Relaxed structures from a DFT study of SiCl4 adsorbed on bare WC(0001), ending in W

They can include metastable forms and reference structures, such as a clean host or a free molecule. Learned potentials proposed many of the starting structures, and made any amorphous part.

A slab (C36Cl4SiW48), relaxed in r2SCAN+rVV10 with the first 36 atoms held:
89
Lattice="10.0706 0 0 -5.0353 8.7213 0 0 0 29" pbc="T T F"
W 0 0 5
W 5.035 0 5
W 2.518 1.454 5
W 7.553 1.454 5
W 0 2.907 5
W 5.035 2.907 5
W -2.518 4.361 5
W 2.518 4.361 5
W 0 5.814 5
W 5.035 5.814 5
W -2.518 7.268 5
W 2.518 7.268 5
C 1.679 0 6.416
C 6.714 0 6.416
C -0.839 1.454 6.416
C 4.196 1.454 6.416
C 1.679 2.907 6.416
C 6.714 2.907 6.416
C -0.839 4.361 6.416
C 4.196 4.361 6.416
C -3.357 5.814 6.416
C 1.679 5.814 6.416
C -0.839 7.268 6.416
C 4.196 7.268 6.416
W 0 0 7.833
W 5.035 0 7.833
W 2.518 1.454 7.833
W 7.553 1.454 7.833
W 0 2.907 7.833
W 5.035 2.907 7.833
W -2.518 4.361 7.833
W 2.518 4.361 7.833
W 0 5.814 7.833
W 5.035 5.814 7.833
W -2.518 7.268 7.833
W 2.518 7.268 7.833
C 1.679 0.001 9.251
C 6.715 0.004 9.253
C 4.198 1.456 9.253
C 9.229 1.455 9.253
C 1.679 2.908 9.251
C 6.714 2.908 9.257
C -0.842 4.36 9.253
C 4.199 4.359 9.253
C -3.356 5.812 9.253
C 1.679 5.815 9.251
C -0.839 7.268 9.251
C 4.196 7.268 9.251
W 5.037 0.003 10.67
W 10.068 0.002 10.668
W 2.52 1.455 10.668
W 7.551 1.457 10.678
W -0.003 2.907 10.67
W 5.038 2.908 10.678
W 2.52 4.36 10.668
W 7.551 4.359 10.678
W -0.002 5.813 10.668
W 5.037 5.812 10.671
W -2.518 7.266 10.668
W 2.517 7.271 10.668
C 6.717 0.006 12.107
C 4.2 1.46 12.107
C 9.222 1.452 12.107
C 1.68 2.905 12.095
C 6.713 2.906 12.136
C -0.848 4.359 12.108
C 4.199 4.352 12.107
C 1.677 5.812 12.095
C 6.716 5.806 12.107
C -0.841 7.264 12.095
C 4.193 7.268 12.095
C -3.358 8.72 12.095
W 5.024 5.831 13.45
W 0.008 -0.001 13.453
W 2.514 1.446 13.453
W 7.561 1.439 13.501
W 0.02 2.906 13.45
W 5.018 2.907 13.501
W -2.509 4.376 13.499
W 2.513 4.367 13.453
W 0.008 5.814 13.452
W -2.522 7.274 13.452
W 2.512 7.261 13.453
W -0.011 8.703 13.45
Cl 7.677 1.246 16.245
Cl 4.789 2.909 16.245
Cl -2.396 4.576 16.256
Si 6.712 2.908 16.943
Cl 6.708 2.903 18.966

A slab (C36Cl4SiW48), relaxed in r2SCAN+rVV10 with the first 36 atoms held:
89
Lattice="10.0706 0 0 -5.0353 8.7213 0 0 0 29" pbc="T T F"
W 0 0 5
W 5.035 0 5
W 2.518 1.454 5
W 7.553 1.454 5
W 0 2.907 5
W 5.035 2.907 5
W -2.518 4.361 5
W 2.518 4.361 5
W 0 5.814 5
W 5.035 5.814 5
W -2.518 7.268 5
W 2.518 7.268 5
C 1.679 0 6.416
C 6.714 0 6.416
C -0.839 1.454 6.416
C 4.196 1.454 6.416
C 1.679 2.907 6.416
C 6.714 2.907 6.416
C -0.839 4.361 6.416
C 4.196 4.361 6.416
C -3.357 5.814 6.416
C 1.679 5.814 6.416
C -0.839 7.268 6.416
C 4.196 7.268 6.416
W 0 0 7.833
W 5.035 0 7.833
W 2.518 1.454 7.833
W 7.553 1.454 7.833
W 0 2.907 7.833
W 5.035 2.907 7.833
W -2.518 4.361 7.833
W 2.518 4.361 7.833
W 0 5.814 7.833
W 5.035 5.814 7.833
W -2.518 7.268 7.833
W 2.518 7.268 7.833
C 1.679 0.001 9.251
C 6.714 0.001 9.251
C -0.839 1.457 9.253
C 4.196 1.454 9.251
C 1.676 2.909 9.253
C 6.716 2.91 9.253
C -0.839 4.361 9.257
C 4.196 4.361 9.251
C -3.355 5.813 9.253
C 1.676 5.814 9.253
C -0.838 7.265 9.253
C 4.196 7.268 9.251
W 0 0.003 10.668
W 2.515 1.455 10.668
W 7.554 1.457 10.67
W -0.002 2.91 10.678
W 5.037 2.908 10.668
W -2.515 4.361 10.678
W 2.514 4.361 10.671
W -0.001 5.812 10.678
W 5.037 5.813 10.668
W -2.516 7.265 10.67
W 2.515 7.267 10.668
W 0 8.719 10.668
C 1.676 0 12.095
C -0.836 1.459 12.107
C 4.195 1.452 12.095
C 1.669 2.905 12.107
C 6.717 2.913 12.107
C -0.84 4.359 12.136
C 4.197 4.359 12.095
C 1.669 5.812 12.108
C 6.717 5.805 12.107
C -0.837 7.259 12.108
C 4.195 7.266 12.095
C 1.676 8.718 12.095
W 7.542 1.435 13.45
W -2.53 7.285 13.45
W 5.03 0.006 13.452
W 2.526 1.452 13.453
W 0.008 2.892 13.501
W 5.031 2.899 13.453
W 2.538 4.359 13.45
W 7.536 4.36 13.501
W 0.008 5.828 13.5
W 5.03 5.821 13.453
W 2.525 7.267 13.452
W 5.03 8.714 13.453
Cl 0.125 2.697 16.243
Cl 7.308 4.367 16.245
Cl 0.124 6.029 16.255
Si -0.838 4.361 16.941
Cl -0.841 4.355 18.964

A slab (C36Cl4SiW48), relaxed in r2SCAN+rVV10 with the first 36 atoms held:
89
Lattice="10.0706 0 0 -5.0353 8.7213 0 0 0 29" pbc="T T F"
W 0 0 5
W 5.035 0 5
W 2.518 1.454 5
W 7.553 1.454 5
W 0 2.907 5
W 5.035 2.907 5
W -2.518 4.361 5
W 2.518 4.361 5
W 0 5.814 5
W 5.035 5.814 5
W -2.518 7.268 5
W 2.518 7.268 5
C 1.679 0 6.416
C 6.714 0 6.416
C -0.839 1.454 6.416
C 4.196 1.454 6.416
C 1.679 2.907 6.416
C 6.714 2.907 6.416
C -0.839 4.361 6.416
C 4.196 4.361 6.416
C -3.357 5.814 6.416
C 1.679 5.814 6.416
C -0.839 7.268 6.416
C 4.196 7.268 6.416
W 0 0 7.833
W 5.035 0 7.833
W 2.518 1.454 7.833
W 7.553 1.454 7.833
W 0 2.907 7.833
W 5.035 2.907 7.833
W -2.518 4.361 7.833
W 2.518 4.361 7.833
W 0 5.814 7.833
W 5.035 5.814 7.833
W -2.518 7.268 7.833
W 2.518 7.268 7.833
C 1.679 0.002 9.251
C 6.714 -0.001 9.251
C -0.838 1.456 9.253
C 4.195 1.455 9.252
C 1.677 2.91 9.255
C 6.715 2.908 9.251
C -0.836 4.361 9.255
C 4.194 4.361 9.253
C -3.356 5.814 9.251
C 1.677 5.812 9.255
C -0.838 7.266 9.253
C 4.195 7.268 9.251
W 0 0.002 10.668
W 2.516 1.457 10.671
W 7.554 1.454 10.668
W 0.002 2.911 10.678
W 5.034 2.908 10.669
W -2.514 4.361 10.671
W 2.514 4.361 10.678
W 0.002 5.811 10.678
W 5.034 5.814 10.669
W -2.516 7.267 10.669
W 2.516 7.265 10.67
W 0 8.72 10.669
C -0.837 1.457 12.107
C 4.195 1.452 12.096
C 1.673 2.913 12.121
C 6.714 2.905 12.095
C -0.831 4.359 12.121
C 4.19 4.359 12.108
C 1.673 5.805 12.121
C 6.714 5.813 12.096
C -0.838 7.261 12.108
C 4.195 7.265 12.096
C -3.359 8.72 12.095
C 1.677 8.719 12.096
W 5.031 0.012 13.453
W 2.524 1.441 13.45
W 7.545 1.444 13.452
W -0.008 2.893 13.499
W 5.048 2.904 13.453
W 2.532 4.36 13.5
W 7.539 4.36 13.45
W -0.008 5.826 13.5
W 5.048 5.816 13.453
W -2.526 7.277 13.453
W 2.524 7.278 13.45
W 5.031 8.71 13.452
Cl 2.76 4.356 16.236
Cl -0.122 6.022 16.238
Cl -0.12 2.695 16.251
Si 0.84 4.36 16.943
Cl 0.845 4.367 18.965

A slab (C36Cl4SiW48), relaxed in r2SCAN+rVV10 with the first 36 atoms held:
89
Lattice="10.0706 0 0 -5.0353 8.7213 0 0 0 29" pbc="T T F"
W 0 0 5
W 5.035 0 5
W 2.518 1.454 5
W 7.553 1.454 5
W 0 2.907 5
W 5.035 2.907 5
W -2.518 4.361 5
W 2.518 4.361 5
W 0 5.814 5
W 5.035 5.814 5
W -2.518 7.268 5
W 2.518 7.268 5
C 1.679 0 6.416
C 6.714 0 6.416
C -0.839 1.454 6.416
C 4.196 1.454 6.416
C 1.679 2.907 6.416
C 6.714 2.907 6.416
C -0.839 4.361 6.416
C 4.196 4.361 6.416
C -3.357 5.814 6.416
C 1.679 5.814 6.416
C -0.839 7.268 6.416
C 4.196 7.268 6.416
W 0 0 7.833
W 5.035 0 7.833
W 2.518 1.454 7.833
W 7.553 1.454 7.833
W 0 2.907 7.833
W 5.035 2.907 7.833
W -2.518 4.361 7.833
W 2.518 4.361 7.833
W 0 5.814 7.833
W 5.035 5.814 7.833
W -2.518 7.268 7.833
W 2.518 7.268 7.833
C 1.679 2.907 9.249
C 4.195 4.36 9.249
C 1.678 0 9.251
C 4.199 1.448 9.264
C 9.226 1.454 9.252
C 6.714 2.904 9.252
C -0.838 4.364 9.252
C -3.356 5.818 9.251
C 1.68 5.82 9.264
C -0.832 7.272 9.258
C 4.189 7.267 9.256
C 1.678 8.72 9.271
W 10.067 0.003 10.66
W 7.548 1.45 10.677
W 2.515 1.45 10.661
W -0.005 2.908 10.656
W 5.037 2.908 10.666
W -2.518 4.362 10.657
W 2.517 4.359 10.662
W 0.001 5.815 10.679
W 5.034 5.817 10.657
W -2.511 7.271 10.664
W 2.516 7.268 10.697
W 0.005 8.72 10.701
C 4.185 1.469 12.124
C 9.218 1.454 12.095
C 1.666 2.902 12.077
C 6.718 2.903 12.098
C -0.841 4.363 12.092
C 4.2 4.362 12.083
C -3.353 5.822 12.084
C 1.667 5.798 12.137
C -0.83 7.253 12.125
C 4.212 7.269 12.093
C -3.368 8.712 12.091
C 6.724 0 12.193
W -0.006 2.897 13.423
W 5.043 2.964 13.449
W 2.537 4.299 13.442
W -2.518 4.373 13.428
W 5.064 5.808 13.433
W -2.531 7.257 13.445
W -5.027 8.709 13.433
W 4.991 0.022 13.54
W 2.435 1.463 13.457
W 7.593 1.532 13.513
W -0.055 5.791 13.481
W 2.619 7.234 13.562
Cl 4.052 1.575 15.275
Cl 1.725 5.564 15.286
Si 1.624 8.536 15.424
Cl 7.596 1.659 16.109
Cl 0.973 7.893 17.288

A slab (C36Cl4SiW48), relaxed in r2SCAN+rVV10 with the first 36 atoms held:
89
Lattice="10.0706 0 0 -5.0353 8.7213 0 0 0 29" pbc="T T F"
W 0 0 5
W 5.035 0 5
W 2.518 1.454 5
W 7.553 1.454 5
W 0 2.907 5
W 5.035 2.907 5
W -2.518 4.361 5
W 2.518 4.361 5
W 0 5.814 5
W 5.035 5.814 5
W -2.518 7.268 5
W 2.518 7.268 5
C 1.679 0 6.416
C 6.714 0 6.416
C -0.839 1.454 6.416
C 4.196 1.454 6.416
C 1.679 2.907 6.416
C 6.714 2.907 6.416
C -0.839 4.361 6.416
C 4.196 4.361 6.416
C -3.357 5.814 6.416
C 1.679 5.814 6.416
C -0.839 7.268 6.416
C 4.196 7.268 6.416
W 0 0 7.833
W 5.035 0 7.833
W 2.518 1.454 7.833
W 7.553 1.454 7.833
W 0 2.907 7.833
W 5.035 2.907 7.833
W -2.518 4.361 7.833
W 2.518 4.361 7.833
W 0 5.814 7.833
W 5.035 5.814 7.833
W -2.518 7.268 7.833
W 2.518 7.268 7.833
C 4.198 4.359 9.249
C 1.678 0 9.253
C 6.715 0.005 9.258
C 4.198 1.456 9.256
C 9.227 1.456 9.265
C 1.676 2.905 9.253
C 6.715 2.906 9.266
C -0.841 4.362 9.258
C -3.352 5.812 9.254
C 1.677 5.816 9.252
C -0.837 7.268 9.259
C 4.196 7.269 9.251
W 5.036 0.003 10.671
W 10.068 0 10.666
W 2.518 1.454 10.664
W 7.55 1.459 10.694
W 0.001 2.907 10.675
W 5.039 2.906 10.671
W -2.516 4.362 10.68
W 2.52 4.359 10.656
W 0.002 5.813 10.671
W 5.034 5.811 10.655
W -2.516 7.269 10.664
W 2.517 7.271 10.664
C 1.683 0.003 12.087
C -0.836 1.457 12.144
C 4.196 1.461 12.106
C 1.677 2.902 12.098
C -0.83 4.354 12.106
C 4.197 4.355 12.083
C 1.682 5.813 12.093
C 6.702 5.823 12.08
C -0.835 7.269 12.132
C 4.191 7.252 12.093
C 1.678 8.709 12.104
C 6.7 2.908 12.169
W 2.515 1.462 13.44
W 2.529 4.372 13.425
W 5.029 5.81 13.428
W 2.525 7.24 13.445
W -4.993 8.659 13.45
W 5.07 0.038 13.461
W 7.494 1.403 13.521
W 4.956 2.901 13.512
W 0.028 2.955 13.472
W -2.519 4.429 13.506
W 0.033 5.776 13.471
W -2.568 7.279 13.455
Cl -0.739 1.325 15.246
Cl -0.836 7.283 15.253
Si 6.831 3.297 15.498
Cl 4.732 3.134 16.113
Cl 7.616 2.848 17.37

A slab (C36Cl4SiW48), relaxed in rev-vdW-DF2 with the first 36 atoms held:
89
Lattice="10.1008 0 0 -5.0504 8.7475 0 0 0 29.087" pbc="T T F"
W 0 0 5.015
W 5.05 0 5.015
W 2.526 1.458 5.015
W 7.576 1.458 5.015
W 0 2.916 5.015
W 5.05 2.916 5.015
W -2.526 4.374 5.015
W 2.526 4.374 5.015
W 0 5.831 5.015
W 5.05 5.831 5.015
W -2.526 7.29 5.015
W 2.526 7.29 5.015
C 1.684 0 6.435
C 6.734 0 6.435
C -0.842 1.458 6.435
C 4.209 1.458 6.435
C 1.684 2.916 6.435
C 6.734 2.916 6.435
C -0.841 4.374 6.435
C 4.209 4.374 6.435
C -3.367 5.831 6.435
C 1.684 5.831 6.435
C -0.842 7.29 6.435
C 4.209 7.29 6.435
W 0 0 7.857
W 5.05 0 7.857
W 2.526 1.458 7.857
W 7.576 1.458 7.857
W 0 2.916 7.857
W 5.05 2.916 7.857
W -2.526 4.374 7.857
W 2.526 4.374 7.857
W 0 5.831 7.857
W 5.05 5.831 7.857
W -2.526 7.29 7.857
W 2.526 7.29 7.857
C 1.684 -0.001 9.279
C 6.734 0.002 9.279
C -0.842 1.459 9.279
C 4.21 1.46 9.281
C 1.685 2.917 9.279
C 6.732 2.919 9.283
C -0.844 4.374 9.281
C 4.212 4.374 9.283
C 1.685 5.832 9.279
C 6.732 5.83 9.283
C -0.843 7.289 9.279
C 4.21 7.288 9.281
W 5.05 0.002 10.701
W 2.527 1.459 10.701
W 7.574 1.462 10.703
W -0.001 2.917 10.701
W 5.052 2.919 10.71
W 2.53 4.374 10.703
W 7.572 4.374 10.71
W -0.001 5.831 10.701
W 5.052 5.829 10.71
W -2.527 7.286 10.703
W 2.527 7.289 10.701
W -5.05 8.746 10.701
C -0.842 1.458 12.132
C 4.211 1.462 12.144
C 1.683 2.914 12.132
C -0.849 4.372 12.145
C 1.683 5.831 12.132
C -0.843 7.287 12.132
C 4.211 7.283 12.145
C -3.369 8.746 12.132
C 1.682 8.747 12.132
C 6.728 2.923 12.158
C 4.218 4.372 12.158
C 6.728 5.822 12.158
W -0.002 0.013 13.493
W 2.515 1.449 13.492
W 7.583 1.443 13.49
W 0.013 2.912 13.493
W 5.042 2.901 13.539
W -2.511 4.373 13.54
W 2.508 4.373 13.49
W 0.013 5.836 13.493
W 5.042 5.844 13.54
W -2.518 7.302 13.489
W 2.515 7.299 13.493
W -0.003 8.735 13.492
Cl 4.921 2.693 16.224
Cl -2.272 4.366 16.212
Cl 4.916 6.047 16.212
Si 5.891 4.373 16.965
Cl 5.891 4.372 19.009

A slab (C36Cl4SiW48), relaxed in vdW-DF2 with the first 36 atoms held:
89
Lattice="10.3133 0 0 -5.1566 8.9315 0 0 0 29.6989" pbc="T T F"
W 0 0 5.12
W 5.156 0 5.12
W 2.579 1.489 5.12
W 7.735 1.489 5.12
W 0 2.977 5.12
W 5.156 2.977 5.12
W -2.579 4.466 5.12
W 2.579 4.466 5.12
W 0 5.954 5.12
W 5.156 5.954 5.12
W -2.579 7.443 5.12
W 2.579 7.443 5.12
C 1.719 0 6.571
C 6.876 0 6.571
C -0.859 1.489 6.571
C 4.297 1.489 6.571
C 1.719 2.977 6.571
C 6.876 2.977 6.571
C -0.859 4.466 6.571
C 4.297 4.466 6.571
C -3.438 5.954 6.571
C 1.72 5.954 6.571
C -0.859 7.443 6.571
C 4.297 7.443 6.571
W 0 0 8.022
W 5.156 0 8.022
W 2.579 1.489 8.022
W 7.735 1.489 8.022
W 0 2.977 8.022
W 5.156 2.977 8.022
W -2.579 4.466 8.022
W 2.579 4.466 8.022
W 0 5.954 8.022
W 5.156 5.954 8.022
W -2.579 7.443 8.022
W 2.579 7.443 8.022
C 1.719 0 9.474
C 6.876 0.001 9.473
C -0.859 1.489 9.474
C 4.298 1.49 9.474
C 1.719 2.978 9.474
C 6.875 2.978 9.474
C -0.86 4.466 9.474
C 4.298 4.466 9.474
C -3.438 5.954 9.474
C 1.719 5.955 9.474
C -0.86 7.443 9.473
C 4.298 7.443 9.474
W 0 0 10.923
W 5.157 0 10.923
W 2.578 1.489 10.923
W 7.735 1.49 10.924
W 0 2.978 10.923
W 5.157 2.978 10.926
W -2.579 4.466 10.926
W 2.579 4.466 10.924
W 0 5.954 10.923
W 5.157 5.954 10.926
W -2.579 7.442 10.924
W 2.579 7.443 10.923
C 4.296 1.487 12.39
C 9.453 1.487 12.388
C 1.718 2.975 12.388
C 6.874 2.977 12.393
C -0.86 4.464 12.39
C 4.297 4.464 12.393
C 1.718 5.953 12.388
C 6.874 5.952 12.392
C -0.861 7.441 12.388
C 4.296 7.442 12.39
C -3.439 8.93 12.388
C 1.718 8.93 12.388
W -0.001 0.002 13.776
W 2.577 1.486 13.776
W 7.736 1.487 13.776
W 0.002 2.977 13.776
W 5.155 2.974 13.783
W -2.576 4.466 13.783
W 2.576 4.466 13.776
W 0.002 5.955 13.776
W 5.155 5.957 13.783
W -2.578 7.444 13.776
W 2.577 7.445 13.776
W -0.001 8.929 13.776
Cl 5.044 2.783 17.469
Cl -2.357 4.464 17.463
Cl 5.044 6.145 17.463
Si 6.016 4.465 18.163
Cl 6.017 4.469 20.219

A slab (C36Cl4SiW48), relaxed in rev-vdW-DF2 with the first 36 atoms held:
89
Lattice="10.1008 0 0 -5.0504 8.7475 0 0 0 29.087" pbc="T T F"
W 0 0 5.015
W 5.05 0 5.015
W 2.526 1.458 5.015
W 7.576 1.458 5.015
W 0 2.916 5.015
W 5.05 2.916 5.015
W -2.526 4.374 5.015
W 2.526 4.374 5.015
W 0 5.831 5.015
W 5.05 5.831 5.015
W -2.526 7.29 5.015
W 2.526 7.29 5.015
C 1.684 0 6.435
C 6.734 0 6.435
C -0.842 1.458 6.435
C 4.209 1.458 6.435
C 1.684 2.916 6.435
C 6.734 2.916 6.435
C -0.841 4.374 6.435
C 4.209 4.374 6.435
C -3.367 5.831 6.435
C 1.684 5.831 6.435
C -0.842 7.29 6.435
C 4.209 7.29 6.435
W 0 0 7.857
W 5.05 0 7.857
W 2.526 1.458 7.857
W 7.576 1.458 7.857
W 0 2.916 7.857
W 5.05 2.916 7.857
W -2.526 4.374 7.857
W 2.526 4.374 7.857
W 0 5.831 7.857
W 5.05 5.831 7.857
W -2.526 7.29 7.857
W 2.526 7.29 7.857
C 1.682 0 9.28
C 6.735 0.005 9.285
C 4.21 1.459 9.283
C 9.255 1.46 9.292
C 1.681 2.914 9.281
C 6.735 2.914 9.293
C -0.843 4.375 9.285
C 4.21 4.372 9.277
C -3.363 5.83 9.281
C 1.682 5.833 9.28
C -0.84 7.29 9.286
C 4.208 7.29 9.279
W 5.051 0.002 10.704
W 10.098 -0.001 10.699
W 2.526 1.458 10.697
W 7.573 1.463 10.726
W 0 2.915 10.708
W 5.054 2.915 10.704
W -2.523 4.375 10.712
W 2.527 4.372 10.69
W 0.001 5.831 10.704
W 5.049 5.828 10.689
W -2.524 7.29 10.697
W 2.524 7.292 10.697
C 1.688 0.003 12.125
C 4.209 1.464 12.142
C 1.681 2.911 12.135
C -0.836 4.367 12.143
C 4.21 4.366 12.121
C 1.685 5.83 12.13
C 6.725 5.839 12.118
C 4.203 7.275 12.13
C 1.683 8.735 12.141
C -0.839 1.461 12.179
C 6.719 2.917 12.202
C -0.839 7.29 12.168
W 5.083 0.036 13.502
W 2.522 1.467 13.481
W 0.026 2.965 13.512
W -2.529 4.438 13.546
W 2.534 4.386 13.466
W 0.03 5.793 13.513
W 5.043 5.828 13.47
W -2.576 7.299 13.497
W 2.532 7.263 13.487
W -5.009 8.685 13.492
W 7.52 1.408 13.561
W 4.973 2.909 13.551
Cl -0.741 1.332 15.294
Cl -0.839 7.303 15.301
Si 6.852 3.302 15.55
Cl 4.717 3.125 16.147
Cl 7.615 2.817 17.443

A slab (C36Cl4SiW48), relaxed in vdW-DF2 with the first 36 atoms held:
89
Lattice="10.3133 0 0 -5.1566 8.9315 0 0 0 29.6989" pbc="T T F"
W 0 0 5.12
W 5.156 0 5.12
W 2.579 1.489 5.12
W 7.735 1.489 5.12
W 0 2.977 5.12
W 5.156 2.977 5.12
W -2.579 4.466 5.12
W 2.579 4.466 5.12
W 0 5.954 5.12
W 5.156 5.954 5.12
W -2.579 7.443 5.12
W 2.579 7.443 5.12
C 1.719 0 6.571
C 6.876 0 6.571
C -0.859 1.489 6.571
C 4.297 1.489 6.571
C 1.719 2.977 6.571
C 6.876 2.977 6.571
C -0.859 4.466 6.571
C 4.297 4.466 6.571
C -3.438 5.954 6.571
C 1.72 5.954 6.571
C -0.859 7.443 6.571
C 4.297 7.443 6.571
W 0 0 8.022
W 5.156 0 8.022
W 2.579 1.489 8.022
W 7.735 1.489 8.022
W 0 2.977 8.022
W 5.156 2.977 8.022
W -2.579 4.466 8.022
W 2.579 4.466 8.022
W 0 5.954 8.022
W 5.156 5.954 8.022
W -2.579 7.443 8.022
W 2.579 7.443 8.022
C 1.718 0 9.475
C 6.875 0.004 9.477
C -0.862 1.49 9.485
C 4.298 1.489 9.477
C 1.716 2.975 9.474
C 6.877 2.977 9.483
C -0.86 4.467 9.48
C 4.299 4.463 9.471
C -3.434 5.953 9.476
C 1.717 5.956 9.474
C -0.859 7.443 9.483
C 4.297 7.444 9.473
W 5.157 0.004 10.925
W 10.311 -0.001 10.921
W 2.578 1.487 10.918
W 7.734 1.493 10.937
W 0 2.977 10.928
W 5.158 2.977 10.922
W -2.576 4.466 10.927
W 2.58 4.464 10.909
W 0.001 5.955 10.928
W 5.158 5.951 10.91
W -2.577 7.442 10.922
W 2.576 7.447 10.916
C 1.721 0 12.38
C -0.858 1.488 12.437
C 4.299 1.499 12.396
C 1.718 2.973 12.383
C 6.862 2.973 12.427
C -0.855 4.463 12.401
C 4.299 4.455 12.374
C -3.441 5.96 12.379
C 1.72 5.955 12.381
C -0.859 7.441 12.433
C 4.292 7.434 12.379
C 1.719 8.928 12.389
W 2.591 4.474 13.742
W 5.134 5.959 13.747
W 5.193 0.048 13.782
W 2.582 1.506 13.758
W 7.68 1.454 13.805
W 0.041 3.035 13.791
W 5.102 2.979 13.818
W 7.712 4.483 13.819
W 0.04 5.904 13.796
W 2.586 7.417 13.76
W -2.645 7.458 13.777
W -5.114 8.863 13.779
Cl -0.778 1.381 15.657
Cl -0.852 7.466 15.662
Si 7.118 3.838 16.084
Cl 5.079 3.23 16.645
Cl 8.082 3.443 17.932
